Relaxed structures from a DFT study of an adlayer of NiCp on Ni/Si-terminated NiSi(111)

They can include metastable forms and reference structures, such as a clean host or a free molecule. Learned potentials proposed many of the starting structures, and made any amorphous part.

A slab (C5H5Ni57Si64), relaxed in rev-vdW-DF2 with the first 68 atoms held:
131
Lattice="12.7812 0 0 -2.3901 12.0786 0 0 0 27.5" pbc="T T F"
Si 12.391 1.375 6
Si 5.402 4.395 6
Si 11.195 7.415 6
Si 4.207 10.434 6
Ni 7.761 0.351 6.214
Ni 0.773 3.371 6.214
Ni 6.566 6.391 6.214
Ni -0.422 9.41 6.214
Si 2.795 2.331 6.349
Si 8.588 5.351 6.349
Si 1.6 8.37 6.349
Si 7.393 11.39 6.349
Si 8.068 2.721 6.425
Si 1.08 5.741 6.425
Si 6.873 8.76 6.425
Si -0.115 11.78 6.425
Ni 10.09 1.681 6.56
Ni 3.102 4.701 6.56
Ni 8.895 7.721 6.56
Ni 1.907 10.74 6.56
Si 5.46 0.657 6.774
Si 11.253 3.677 6.774
Si 4.265 6.697 6.774
Si 10.058 9.716 6.774
Ni 4.741 2.824 7.511
Ni 10.534 5.844 7.511
Ni 3.546 8.863 7.511
Ni 9.339 11.883 7.511
Ni 1.213 1.257 7.78
Ni 7.007 4.277 7.78
Ni 0.018 7.296 7.78
Ni 5.811 10.316 7.78
Si 7.483 0.404 8.517
Si 0.494 3.424 8.517
Si 6.288 6.443 8.517
Si -0.701 9.463 8.517
Ni 8.646 2.4 8.731
Ni 1.658 5.42 8.731
Ni 7.451 8.439 8.731
Ni 0.463 11.459 8.731
Si 10.668 1.36 8.866
Si 3.16 1.75 8.942
Si 3.68 4.379 8.866
Si 8.953 4.77 8.942
Si 9.473 7.399 8.866
Si 1.965 7.789 8.942
Si 2.485 10.419 8.866
Si 7.758 10.809 8.942
Ni 5.182 0.71 9.077
Ni 10.975 3.73 9.077
Ni 3.987 6.749 9.077
Ni 9.78 9.769 9.077
Si 6.345 2.706 9.291
Si -0.643 5.725 9.291
Si 5.15 8.745 9.291
Si -1.838 11.765 9.291
Ni -0.167 1.853 10.028
Ni 5.627 4.873 10.028
Ni -1.362 7.892 10.028
Ni 4.432 10.912 10.028
Ni 9.087 0.286 10.296
Ni 2.099 3.305 10.296
Ni 7.892 6.325 10.296
Ni 0.903 9.345 10.296
Si 8.368 2.453 11.033
Si 1.38 5.472 11.033
Si 7.173 8.492 11.033
Si 0.185 11.512 11.033
Ni 9.509 4.439 11.228
Ni 2.535 7.451 11.215
Ni 8.329 10.483 11.215
Ni 3.726 1.434 11.287
Si 5.732 0.365 11.418
Si 11.523 3.377 11.413
Si 4.547 6.393 11.42
Si 10.334 9.421 11.408
Si 11.012 0.771 11.505
Si 4.036 3.784 11.509
Si 9.816 6.813 11.492
Si 2.852 9.803 11.454
Ni 6.055 2.739 11.564
Ni -0.942 5.758 11.57
Ni 4.865 8.774 11.574
Ni -2.129 11.805 11.581
Si 1.425 1.726 11.786
Si 7.223 4.76 11.784
Si 0.249 7.754 11.792
Si 6.051 10.78 11.789
Ni 0.689 3.907 12.516
Ni -0.511 9.934 12.522
Ni 7.674 0.9 12.572
Ni 6.478 6.949 12.556
Ni 1.718 11.323 12.775
Ni 9.939 2.344 12.871
Ni 2.949 5.333 12.873
Ni 8.747 8.391 12.858
Si 9.21 4.419 13.63
Si 2.225 7.402 13.621
Si 8.004 10.448 13.616
Ni 11.499 0.476 13.739
Si 3.421 1.302 13.717
Ni 10.314 6.518 13.722
Ni 3.304 9.519 13.703
Ni 4.536 3.45 13.754
Si 6.618 2.484 13.871
Si -0.552 5.353 13.942
Ni 1.063 1.592 13.985
Si 11.91 2.846 14.033
Ni 6.857 4.727 13.976
Si 4.885 5.878 14.03
Ni -0.134 7.639 13.984
Si 5.239 8.409 13.953
Si 10.715 8.887 14.022
Ni 5.641 10.688 13.977
Si -1.745 11.395 13.952
Si 3.66 11.849 13.971
Si 2.266 3.521 14.198
Si 8.102 6.61 14.246
Si 1.087 9.566 14.235
Si 9.276 0.521 14.28
Ni 5.152 1.413 15.296
H 2.783 1.723 16.925
H 1.653 11.407 16.908
C 4.519 0.305 16.978
C 5.931 0.552 17.049
C 3.858 1.566 16.99
C 6.13 1.967 17.129
C 4.851 2.592 17.083
H 4.663 3.663 17.102
H 4.322 11.874 17.064
H 7.09 2.474 17.197

A slab (C5H5Ni57Si64), relaxed in rev-vdW-DF2 with the first 68 atoms held:
131
Lattice="12.7812 0 0 -2.3901 12.0786 0 0 0 27.5" pbc="T T F"
Si 12.391 1.375 6
Si 5.402 4.395 6
Si 11.195 7.415 6
Si 4.207 10.434 6
Ni 7.761 0.351 6.214
Ni 0.773 3.371 6.214
Ni 6.566 6.391 6.214
Ni -0.422 9.41 6.214
Si 2.795 2.331 6.349
Si 8.588 5.351 6.349
Si 1.6 8.37 6.349
Si 7.393 11.39 6.349
Si 8.068 2.721 6.425
Si 1.08 5.741 6.425
Si 6.873 8.76 6.425
Si -0.115 11.78 6.425
Ni 10.09 1.681 6.56
Ni 3.102 4.701 6.56
Ni 8.895 7.721 6.56
Ni 1.907 10.74 6.56
Si 5.46 0.657 6.774
Si 11.253 3.677 6.774
Si 4.265 6.697 6.774
Si 10.058 9.716 6.774
Ni 4.741 2.824 7.511
Ni 10.534 5.844 7.511
Ni 3.546 8.863 7.511
Ni 9.339 11.883 7.511
Ni 1.213 1.257 7.78
Ni 7.007 4.277 7.78
Ni 0.018 7.296 7.78
Ni 5.811 10.316 7.78
Si 7.483 0.404 8.517
Si 0.494 3.424 8.517
Si 6.288 6.443 8.517
Si -0.701 9.463 8.517
Ni 8.646 2.4 8.731
Ni 1.658 5.42 8.731
Ni 7.451 8.439 8.731
Ni 0.463 11.459 8.731
Si 10.668 1.36 8.866
Si 3.16 1.75 8.942
Si 3.68 4.379 8.866
Si 8.953 4.77 8.942
Si 9.473 7.399 8.866
Si 1.965 7.789 8.942
Si 2.485 10.419 8.866
Si 7.758 10.809 8.942
Ni 5.182 0.71 9.077
Ni 10.975 3.73 9.077
Ni 3.987 6.749 9.077
Ni 9.78 9.769 9.077
Si 6.345 2.706 9.291
Si -0.643 5.725 9.291
Si 5.15 8.745 9.291
Si -1.838 11.765 9.291
Ni -0.167 1.853 10.028
Ni 5.627 4.873 10.028
Ni -1.362 7.892 10.028
Ni 4.432 10.912 10.028
Ni 9.087 0.286 10.296
Ni 2.099 3.305 10.296
Ni 7.892 6.325 10.296
Ni 0.903 9.345 10.296
Si 8.368 2.453 11.033
Si 1.38 5.472 11.033
Si 7.173 8.492 11.033
Si 0.185 11.512 11.033
Ni 3.721 1.44 11.218
Ni 9.529 4.438 11.226
Ni 2.526 7.465 11.241
Ni 8.328 10.495 11.252
Si 5.737 0.366 11.409
Si 11.024 0.777 11.444
Si 11.557 3.397 11.403
Si 4.544 6.41 11.418
Si 10.334 9.421 11.417
Si 4.035 3.819 11.454
Si 9.836 6.796 11.481
Si 2.826 9.829 11.494
Ni 6.052 2.746 11.569
Ni -0.92 5.755 11.589
Ni 4.85 8.785 11.577
Ni -2.12 11.801 11.592
Si 1.428 1.731 11.805
Si 7.239 4.742 11.789
Si 0.242 7.768 11.797
Si 6.032 10.78 11.787
Ni 7.686 0.879 12.519
Ni 6.485 6.923 12.535
Ni -0.502 9.931 12.534
Ni 0.703 3.924 12.621
Ni 9.929 2.303 12.832
Ni 8.725 8.33 12.833
Ni 1.761 11.397 12.818
Ni 2.958 5.383 12.865
Si 3.483 1.434 13.55
Si 9.21 4.365 13.623
Si 2.18 7.459 13.643
Si 7.96 10.359 13.641
Ni 11.459 0.382 13.658
Ni 4.554 3.505 13.664
Ni 10.309 6.471 13.72
Ni 3.274 9.53 13.733
Si 6.462 2.33 13.926
Si 11.868 2.787 13.917
Si 5.194 8.366 13.942
Ni 1.015 1.579 14.049
Ni 6.852 4.618 13.981
Si -0.512 5.399 13.971
Si 4.918 5.863 14.034
Ni -0.137 7.678 13.986
Si 10.668 8.823 14.009
Ni 5.62 10.643 13.977
Si -1.841 11.268 13.985
Si 3.707 11.906 14.036
Si 9.26 0.473 14.217
Si 2.345 3.574 14.225
Si 8.085 6.532 14.232
Si 1.041 9.689 14.399
Ni 0.202 11.804 14.788
C 1.184 1.984 16.157
C 2.105 3.167 16.183
C 1.972 0.812 16.498
H 0.154 2.074 16.5
C 3.403 2.627 16.61
H 1.734 4.093 16.65
H 4.308 3.225 16.709
C 3.321 1.258 16.772
H -0.875 12.006 16.952
H 4.144 0.61 17.073

A slab (C5H5Ni57Si64), relaxed in rev-vdW-DF2 with the first 68 atoms held:
131
Lattice="12.7812 0 0 -2.3901 12.0786 0 0 0 27.5" pbc="T T F"
Si 12.391 1.375 6
Si 5.402 4.395 6
Si 11.195 7.415 6
Si 4.207 10.434 6
Ni 7.761 0.351 6.214
Ni 0.773 3.371 6.214
Ni 6.566 6.391 6.214
Ni -0.422 9.41 6.214
Si 2.795 2.331 6.349
Si 8.588 5.351 6.349
Si 1.6 8.37 6.349
Si 7.393 11.39 6.349
Si 8.068 2.721 6.425
Si 1.08 5.741 6.425
Si 6.873 8.76 6.425
Si -0.115 11.78 6.425
Ni 10.09 1.681 6.56
Ni 3.102 4.701 6.56
Ni 8.895 7.721 6.56
Ni 1.907 10.74 6.56
Si 5.46 0.657 6.774
Si 11.253 3.677 6.774
Si 4.265 6.697 6.774
Si 10.058 9.716 6.774
Ni 4.741 2.824 7.511
Ni 10.534 5.844 7.511
Ni 3.546 8.863 7.511
Ni 9.339 11.883 7.511
Ni 1.213 1.257 7.78
Ni 7.007 4.277 7.78
Ni 0.018 7.296 7.78
Ni 5.811 10.316 7.78
Si 7.483 0.404 8.517
Si 0.494 3.424 8.517
Si 6.288 6.443 8.517
Si -0.701 9.463 8.517
Ni 8.646 2.4 8.731
Ni 1.658 5.42 8.731
Ni 7.451 8.439 8.731
Ni 0.463 11.459 8.731
Si 10.668 1.36 8.866
Si 3.16 1.75 8.942
Si 3.68 4.379 8.866
Si 8.953 4.77 8.942
Si 9.473 7.399 8.866
Si 1.965 7.789 8.942
Si 2.485 10.419 8.866
Si 7.758 10.809 8.942
Ni 5.182 0.71 9.077
Ni 10.975 3.73 9.077
Ni 3.987 6.749 9.077
Ni 9.78 9.769 9.077
Si 6.345 2.706 9.291
Si -0.643 5.725 9.291
Si 5.15 8.745 9.291
Si -1.838 11.765 9.291
Ni -0.167 1.853 10.028
Ni 5.627 4.873 10.028
Ni -1.362 7.892 10.028
Ni 4.432 10.912 10.028
Ni 9.087 0.286 10.296
Ni 2.099 3.305 10.296
Ni 7.892 6.325 10.296
Ni 0.903 9.345 10.296
Si 8.368 2.453 11.033
Si 1.38 5.472 11.033
Si 7.173 8.492 11.033
Si 0.185 11.512 11.033
Ni 3.73 1.412 11.216
Ni 9.524 4.444 11.215
Ni 8.313 10.479 11.229
Ni 2.531 7.474 11.287
Si 5.742 0.353 11.42
Si 11.529 3.382 11.408
Si 4.536 6.404 11.419
Si 10.327 9.416 11.413
Si 11.011 0.774 11.492
Si 4.046 3.765 11.454
Si 9.816 6.811 11.504
Si 2.841 9.824 11.507
Ni 6.06 2.735 11.573
Ni -0.935 5.765 11.58
Ni 4.86 8.778 11.563
Ni -2.137 11.797 11.57
Si 1.444 1.714 11.792
Si 7.246 4.741 11.79
Si 0.23 7.764 11.786
Si 6.027 10.799 11.785
Ni 0.685 3.893 12.521
Ni -0.506 9.946 12.515
Ni 7.673 0.911 12.557
Ni 6.479 6.939 12.57
Ni 2.914 5.285 12.777
Ni 9.942 2.352 12.858
Ni 8.744 8.384 12.872
Ni 1.754 11.371 12.873
Si 3.42 1.364 13.622
Si 9.197 4.408 13.617
Si 8.015 10.458 13.631
Ni 11.51 0.478 13.723
Ni 4.498 3.48 13.702
Ni 10.304 6.514 13.738
Si 2.229 7.338 13.721
Ni 3.34 9.487 13.75
Si 5.425 8.525 13.87
Si -1.746 11.392 13.941
Ni 1.062 1.6 13.985
Si 6.434 2.37 13.953
Si 11.911 2.847 14.022
Ni 6.834 4.651 13.979
Si -0.552 5.353 13.95
Si 4.855 5.813 13.973
Ni -0.131 7.627 13.986
Si 10.717 8.884 14.033
Ni 5.662 10.767 13.977
Si 3.689 11.916 14.031
Si 9.298 0.571 14.246
Si 2.282 3.53 14.236
Si 1.071 9.554 14.194
Si 8.081 6.56 14.277
Ni 3.965 7.463 15.299
H 4.02 5.116 16.923
H 1.714 6.543 16.859
C 2.72 6.949 16.946
C 3.933 6.2 16.973
H 2.357 9.164 17.05
H 6.079 6.866 17.146
C 5.024 7.128 17.107
C 3.06 8.335 17.054
C 4.478 8.441 17.166
H 5.043 9.367 17.232

A slab (C5H5Ni57Si64), relaxed in rev-vdW-DF2 with the first 68 atoms held:
131
Lattice="12.7812 0 0 -2.3901 12.0786 0 0 0 27.5" pbc="T T F"
Si 12.391 1.375 6
Si 5.402 4.395 6
Si 11.195 7.415 6
Si 4.207 10.434 6
Ni 7.761 0.351 6.214
Ni 0.773 3.371 6.214
Ni 6.566 6.391 6.214
Ni -0.422 9.41 6.214
Si 2.795 2.331 6.349
Si 8.588 5.351 6.349
Si 1.6 8.37 6.349
Si 7.393 11.39 6.349
Si 8.068 2.721 6.425
Si 1.08 5.741 6.425
Si 6.873 8.76 6.425
Si -0.115 11.78 6.425
Ni 10.09 1.681 6.56
Ni 3.102 4.701 6.56
Ni 8.895 7.721 6.56
Ni 1.907 10.74 6.56
Si 5.46 0.657 6.774
Si 11.253 3.677 6.774
Si 4.265 6.697 6.774
Si 10.058 9.716 6.774
Ni 4.741 2.824 7.511
Ni 10.534 5.844 7.511
Ni 3.546 8.863 7.511
Ni 9.339 11.883 7.511
Ni 1.213 1.257 7.78
Ni 7.007 4.277 7.78
Ni 0.018 7.296 7.78
Ni 5.811 10.316 7.78
Si 7.483 0.404 8.517
Si 0.494 3.424 8.517
Si 6.288 6.443 8.517
Si -0.701 9.463 8.517
Ni 8.646 2.4 8.731
Ni 1.658 5.42 8.731
Ni 7.451 8.439 8.731
Ni 0.463 11.459 8.731
Si 10.668 1.36 8.866
Si 3.16 1.75 8.942
Si 3.68 4.379 8.866
Si 8.953 4.77 8.942
Si 9.473 7.399 8.866
Si 1.965 7.789 8.942
Si 2.485 10.419 8.866
Si 7.758 10.809 8.942
Ni 5.182 0.71 9.077
Ni 10.975 3.73 9.077
Ni 3.987 6.749 9.077
Ni 9.78 9.769 9.077
Si 6.345 2.706 9.291
Si -0.643 5.725 9.291
Si 5.15 8.745 9.291
Si -1.838 11.765 9.291
Ni -0.167 1.853 10.028
Ni 5.627 4.873 10.028
Ni -1.362 7.892 10.028
Ni 4.432 10.912 10.028
Ni 9.087 0.286 10.296
Ni 2.099 3.305 10.296
Ni 7.892 6.325 10.296
Ni 0.903 9.345 10.296
Si 8.368 2.453 11.033
Si 1.38 5.472 11.033
Si 7.173 8.492 11.033
Si 0.185 11.512 11.033
Ni 3.73 1.412 11.215
Ni 9.524 4.444 11.215
Ni 8.314 10.479 11.228
Ni 2.531 7.473 11.288
Si 5.742 0.353 11.42
Si 11.529 3.382 11.408
Si 4.537 6.404 11.418
Si 10.328 9.416 11.413
Si 11.011 0.774 11.491
Si 4.047 3.764 11.454
Si 9.817 6.81 11.505
Si 2.841 9.823 11.509
Ni 6.06 2.734 11.574
Ni -0.934 5.765 11.581
Ni 4.859 8.777 11.564
Ni -2.137 11.797 11.57
Si 1.444 1.714 11.792
Si 7.247 4.741 11.789
Si 0.23 7.765 11.786
Si 6.028 10.799 11.784
Ni 0.685 3.894 12.522
Ni -0.505 9.947 12.516
Ni 7.674 0.91 12.556
Ni 6.48 6.938 12.571
Ni 2.913 5.283 12.775
Ni 9.942 2.352 12.858
Ni 8.744 8.383 12.871
Ni 1.754 11.371 12.873
Si 3.42 1.362 13.622
Si 9.199 4.409 13.616
Si 8.015 10.457 13.63
Ni 11.509 0.478 13.722
Ni 4.499 3.478 13.703
Ni 10.305 6.515 13.739
Si 2.227 7.34 13.718
Ni 3.341 9.489 13.755
Si 5.423 8.523 13.87
Si -1.747 11.392 13.942
Ni 1.061 1.599 13.984
Si 6.434 2.369 13.953
Si 11.91 2.848 14.022
Ni 6.837 4.648 13.977
Si -0.55 5.355 13.952
Si 4.856 5.809 13.97
Ni -0.131 7.63 13.985
Si 10.716 8.885 14.033
Ni 5.662 10.766 13.976
Si 3.69 11.917 14.03
Si 9.297 0.57 14.246
Si 2.283 3.526 14.234
Si 1.072 9.559 14.199
Si 8.081 6.56 14.279
Ni 3.96 7.449 15.295
H 2.901 5.343 16.913
H 1.59 7.71 16.93
C 3.356 6.329 16.981
C 4.763 6.607 17.048
C 2.668 7.576 16.993
H 5.56 5.867 17.06
C 4.932 8.025 17.125
C 3.64 8.624 17.082
H 3.431 9.69 17.101
H 5.882 8.551 17.188

A slab (C5H5Ni57Si64), relaxed in rev-vdW-DF2 with the first 68 atoms held:
131
Lattice="12.7812 0 0 -2.3901 12.0786 0 0 0 27.5" pbc="T T F"
Si 12.391 1.375 6
Si 5.402 4.395 6
Si 11.195 7.415 6
Si 4.207 10.434 6
Ni 7.761 0.351 6.214
Ni 0.773 3.371 6.214
Ni 6.566 6.391 6.214
Ni -0.422 9.41 6.214
Si 2.795 2.331 6.349
Si 8.588 5.351 6.349
Si 1.6 8.37 6.349
Si 7.393 11.39 6.349
Si 8.068 2.721 6.425
Si 1.08 5.741 6.425
Si 6.873 8.76 6.425
Si -0.115 11.78 6.425
Ni 10.09 1.681 6.56
Ni 3.102 4.701 6.56
Ni 8.895 7.721 6.56
Ni 1.907 10.74 6.56
Si 5.46 0.657 6.774
Si 11.253 3.677 6.774
Si 4.265 6.697 6.774
Si 10.058 9.716 6.774
Ni 4.741 2.824 7.511
Ni 10.534 5.844 7.511
Ni 3.546 8.863 7.511
Ni 9.339 11.883 7.511
Ni 1.213 1.257 7.78
Ni 7.007 4.277 7.78
Ni 0.018 7.296 7.78
Ni 5.811 10.316 7.78
Si 7.483 0.404 8.517
Si 0.494 3.424 8.517
Si 6.288 6.443 8.517
Si -0.701 9.463 8.517
Ni 8.646 2.4 8.731
Ni 1.658 5.42 8.731
Ni 7.451 8.439 8.731
Ni 0.463 11.459 8.731
Si 10.668 1.36 8.866
Si 3.16 1.75 8.942
Si 3.68 4.379 8.866
Si 8.953 4.77 8.942
Si 9.473 7.399 8.866
Si 1.965 7.789 8.942
Si 2.485 10.419 8.866
Si 7.758 10.809 8.942
Ni 5.182 0.71 9.077
Ni 10.975 3.73 9.077
Ni 3.987 6.749 9.077
Ni 9.78 9.769 9.077
Si 6.345 2.706 9.291
Si -0.643 5.725 9.291
Si 5.15 8.745 9.291
Si -1.838 11.765 9.291
Ni -0.167 1.853 10.028
Ni 5.627 4.873 10.028
Ni -1.362 7.892 10.028
Ni 4.432 10.912 10.028
Ni 9.087 0.286 10.296
Ni 2.099 3.305 10.296
Ni 7.892 6.325 10.296
Ni 0.903 9.345 10.296
Si 8.368 2.453 11.033
Si 1.38 5.472 11.033
Si 7.173 8.492 11.033
Si 0.185 11.512 11.033
Ni 3.723 1.44 11.249
Ni 9.521 4.444 11.225
Ni 2.529 7.465 11.223
Ni 8.327 10.483 11.238
Si 5.739 0.37 11.413
Si 11.018 0.77 11.447
Si 11.523 3.384 11.407
Si 4.556 6.414 11.406
Si 10.334 9.406 11.416
Si 4.042 3.807 11.47
Si 9.834 6.792 11.494
Si 2.829 9.836 11.49
Ni 6.051 2.75 11.592
Ni -0.92 5.747 11.587
Ni 4.855 8.784 11.572
Ni -2.132 11.78 11.562
Si 1.434 1.72 11.785
Si 7.244 4.744 11.795
Si 0.24 7.778 11.789
Si 6.034 10.781 11.789
Ni 7.68 0.882 12.536
Ni 6.5 6.922 12.54
Ni -0.507 9.958 12.544
Ni 0.647 3.933 12.596
Ni 2.955 5.372 12.817
Ni 9.9 2.287 12.858
Ni 8.744 8.331 12.853
Ni 1.756 11.407 12.858
Si 9.244 4.37 13.639
Si 2.191 7.417 13.618
Si 7.972 10.358 13.636
Ni 11.477 0.37 13.655
Si 3.401 1.372 13.66
Ni 4.504 3.486 13.733
Ni 10.351 6.474 13.739
Ni 3.308 9.522 13.718
Si 11.837 2.651 13.891
Si 5.224 8.36 13.939
Si -1.745 11.384 13.948
Ni 1.054 1.582 13.981
Si 6.444 2.338 13.956
Ni 6.854 4.615 13.981
Si -0.372 5.536 13.966
Si 4.916 5.855 14.005
Ni -0.142 7.761 13.989
Si 10.664 8.883 14.022
Ni 5.63 10.637 13.979
Si 3.717 11.902 14.027
Si 9.267 0.461 14.25
Si 2.307 3.569 14.16
Si 8.108 6.518 14.242
Si 1.107 9.629 14.255
Ni 0.351 3.812 15.38
C -0.571 4.744 17.038
H 11.445 5.513 16.957
H 1.337 5.934 17.02
H 11.008 2.846 17.128
C 11.981 3.333 17.129
C 0.841 4.968 17.072
C 0.462 2.683 17.218
H 2.552 3.518 17.24
C 1.481 3.691 17.172
H 0.629 1.611 17.279

A slab (C10H10Ni58Si64), relaxed in rev-vdW-DF2 with the first 68 atoms held:
142
Lattice="12.7812 0 0 -2.3901 12.0786 0 0 0 27.5" pbc="T T F"
Si 12.391 1.375 6
Si 5.402 4.395 6
Si 11.195 7.415 6
Si 4.207 10.434 6
Ni 7.761 0.351 6.214
Ni 0.773 3.371 6.214
Ni 6.566 6.391 6.214
Ni -0.422 9.41 6.214
Si 2.795 2.331 6.349
Si 8.588 5.351 6.349
Si 1.6 8.37 6.349
Si 7.393 11.39 6.349
Si 8.068 2.721 6.425
Si 1.08 5.741 6.425
Si 6.873 8.76 6.425
Si -0.115 11.78 6.425
Ni 10.09 1.681 6.56
Ni 3.102 4.701 6.56
Ni 8.895 7.721 6.56
Ni 1.907 10.74 6.56
Si 5.46 0.657 6.774
Si 11.253 3.677 6.774
Si 4.265 6.697 6.774
Si 10.058 9.716 6.774
Ni 4.741 2.824 7.511
Ni 10.534 5.844 7.511
Ni 3.546 8.863 7.511
Ni 9.339 11.883 7.511
Ni 1.213 1.257 7.78
Ni 7.007 4.277 7.78
Ni 0.018 7.296 7.78
Ni 5.811 10.316 7.78
Si 7.483 0.404 8.517
Si 0.494 3.424 8.517
Si 6.288 6.443 8.517
Si -0.701 9.463 8.517
Ni 8.646 2.4 8.731
Ni 1.658 5.42 8.731
Ni 7.451 8.439 8.731
Ni 0.463 11.459 8.731
Si 10.668 1.36 8.866
Si 3.16 1.75 8.942
Si 3.68 4.379 8.866
Si 8.953 4.77 8.942
Si 9.473 7.399 8.866
Si 1.965 7.789 8.942
Si 2.485 10.419 8.866
Si 7.758 10.809 8.942
Ni 5.182 0.71 9.077
Ni 10.975 3.73 9.077
Ni 3.987 6.749 9.077
Ni 9.78 9.769 9.077
Si 6.345 2.706 9.291
Si -0.643 5.725 9.291
Si 5.15 8.745 9.291
Si -1.838 11.765 9.291
Ni -0.167 1.853 10.028
Ni 5.627 4.873 10.028
Ni -1.362 7.892 10.028
Ni 4.432 10.912 10.028
Ni 9.087 0.286 10.296
Ni 2.099 3.305 10.296
Ni 7.892 6.325 10.296
Ni 0.903 9.345 10.296
Si 8.368 2.453 11.033
Si 1.38 5.472 11.033
Si 7.173 8.492 11.033
Si 0.185 11.512 11.033
Ni 9.514 4.441 11.218
Ni 8.319 10.48 11.218
Ni 3.728 1.424 11.278
Ni 2.534 7.463 11.276
Si 5.733 0.358 11.421
Si 11.519 3.377 11.408
Si 4.539 6.398 11.422
Si 10.324 9.417 11.407
Si 11.007 0.775 11.509
Si 4.052 3.76 11.476
Si 9.811 6.815 11.508
Si 2.856 9.799 11.476
Ni 6.062 2.732 11.565
Ni -0.94 5.763 11.578
Ni 4.867 8.771 11.565
Ni -2.135 11.802 11.578
Si 1.427 1.717 11.787
Si 7.238 4.757 11.782
Si 0.232 7.757 11.787
Si 6.043 10.796 11.781
Ni 0.682 3.892 12.498
Ni -0.513 9.931 12.498
Ni 7.67 0.918 12.582
Ni 6.475 6.957 12.582
Ni 2.914 5.271 12.791
Ni 1.718 11.31 12.792
Ni 9.945 2.365 12.877
Ni 8.75 8.405 12.877
Si 9.202 4.442 13.619
Si 8.007 10.481 13.619
Ni 11.512 0.492 13.741
Si 3.418 1.299 13.715
Ni 4.527 3.45 13.739
Ni 10.317 6.531 13.741
Si 2.222 7.34 13.711
Ni 3.331 9.49 13.74
Si 6.61 2.5 13.881
Si 5.414 8.539 13.883
Ni 1.072 1.587 13.989
Si 11.929 2.857 14.035
Ni 6.852 4.741 13.972
Si -0.544 5.351 13.952
Si 4.843 5.818 13.979
Ni -0.124 7.627 13.988
Si 10.734 8.897 14.035
Ni 5.657 10.78 13.971
Si -1.74 11.39 13.953
Si 3.647 11.857 13.977
Si 2.255 3.527 14.204
Si 1.059 9.566 14.206
Si 9.295 0.582 14.291
Si 8.1 6.622 14.29
Ni 5.141 1.421 15.304
Ni 3.942 7.461 15.303
H 2.777 1.767 16.936
H 3.04 5.276 16.893
H 1.524 7.504 16.891
H 1.593 11.437 16.902
C 4.487 0.32 16.986
C 3.848 1.592 17.007
C 3.41 6.295 16.98
C 2.607 7.47 16.978
C 5.904 0.542 17.057
C 6.128 1.952 17.148
C 4.861 2.598 17.11
H 4.692 3.67 17.137
H 5.653 6.048 17.1
C 4.785 6.704 17.081
C 3.477 8.602 17.091
H 3.166 9.642 17.11
H 4.289 11.857 17.062
H 7.097 2.44 17.215
C 4.817 8.129 17.164
H 5.712 8.742 17.24
